Relaxed crystal structures

BaSrCeFeO6 (I-4m2), relaxed in r2SCAN:
{"group": "I-4m2", "cell": {"a": 5.78, "c": 8.54}, "sites": [["Ba", "2a", 0, 0, 0], ["Sr", "2b", 0, 0, 0.5], ["Ce", "2c", 0, 0.5, 0.25], ["Fe", "2d", 0, 0.5, 0.75], ["O", "4f", 0, 0.5, 0.5002], ["O", "8h", 0.2741, 0.7741, 0.25]]}

SrFeO2F (Imma), relaxed in r2SCAN:
{"group": "Imma", "cell": {"a": 5.507, "b": 8.092, "c": 5.522}, "sites": [["Sr", "4e", 0, 0.25, 0.5172], ["Fe", "4a", 0, 0, 0], ["F", "4e", 0, 0.25, 0.068], ["O", "8g", 0.25, -0.0343, 0.25]]}

Sr2Fe2OS2F2 (I4/mmm), relaxed in r2SCAN:
{"group": "I4/mmm", "cell": {"a": 4.013, "c": 18.081}, "sites": [["Sr", "4e", 0.5, 0.5, 0.1708], ["F", "4d", 0, 0.5, 0.25], ["Fe", "4c", 0, 0.5, 0], ["O", "2b", 0.5, 0.5, 0], ["S", "4e", 0, 0, 0.0929]]}

SrFeON (I212121), relaxed in r2SCAN:
{"group": "I2_12_12_1", "cell": {"a": 5.631, "b": 5.541, "c": 7.521}, "sites": [["Sr", "4c", 0, 0.25, 0.6116], ["Fe", "4c", 0, 0.25, 0.1346], ["N", "4a", 0.8394, 0, 0.25], ["O", "4b", 0.25, 0.0837, 0]]}

SrFeOS (I212121), relaxed in r2SCAN:
{"group": "I2_12_12_1", "cell": {"a": 6.174, "b": 6.186, "c": 7.787}, "sites": [["Sr", "4c", 0, 0.25, 0.5667], ["Fe", "4c", 0, 0.25, 0.0648], ["S", "4a", 0.8155, 0, 0.25], ["O", "4b", 0.25, 0.0708, 0]]}

LiSr2FeN2 (P42/mnm), relaxed in r2SCAN:
{"group": "P4_2/mnm", "cell": {"a": 5.465, "c": 7.309}, "sites": [["Sr", "4d", 0, 0.5, 0.25], ["Fe", "2a", 0, 0, 0], ["Li", "2b", 0, 0, 0.5], ["N", "4f", 0.2376, 0.2376, 0]]}

NaLiSrFeN2 (P-4n2), relaxed in r2SCAN:
{"group": "P-4n2", "cell": {"a": 5.351, "c": 7.049}, "sites": [["Sr", "2a", 0, 0, 0], ["Na", "2b", 0, 0, 0.5], ["Fe", "2c", 0, 0.5, 0.25], ["Li", "2d", 0, 0.5, 0.75], ["N", "4g", 0.2314, 0.7314, 0.25]]}

Sr2CuFeN2 (P42/mnm), relaxed in r2SCAN:
{"group": "P4_2/mnm", "cell": {"a": 5.279, "c": 7.567}, "sites": [["Sr", "4d", 0, 0.5, 0.25], ["Fe", "2a", 0, 0, 0], ["Cu", "2b", 0, 0, 0.5], ["N", "4f", 0.2468, 0.2468, 0]]}

LiSrCaFeN2 (P42/m), relaxed in r2SCAN:
{"group": "P4_2/m", "cell": {"a": 5.394, "c": 6.974}, "sites": [["Ca", "2e", 0, 0, 0.25], ["Sr", "2f", 0.5, 0.5, 0.25], ["Fe", "2c", 0, 0.5, 0], ["Li", "2d", 0, 0.5, 0.5], ["N", "4j", 0.2274, 0.2483, 0]]}

SrFeN (Cmcm), relaxed in r2SCAN:
{"group": "Cmcm", "cell": {"a": 5.194, "b": 9.499, "c": 4.922}, "sites": [["Sr", "4c", 0, 0.692, 0.25], ["Fe", "4a", 0, 0, 0], ["N", "4c", 0, 0.1454, 0.25]]}

SrFe2OS2 (Pmmn), relaxed in r2SCAN:
{"group": "Pmmn", "origin": 2, "cell": {"a": 3.857, "b": 9.211, "c": 6.324}, "sites": [["Sr", "2a", 0.25, 0.25, 0.4984], ["Fe", "4e", 0.25, 0.5703, 0.1153], ["O", "2b", 0.25, 0.75, 0.2538], ["S", "4e", 0.25, 0.5481, 0.7531]]}
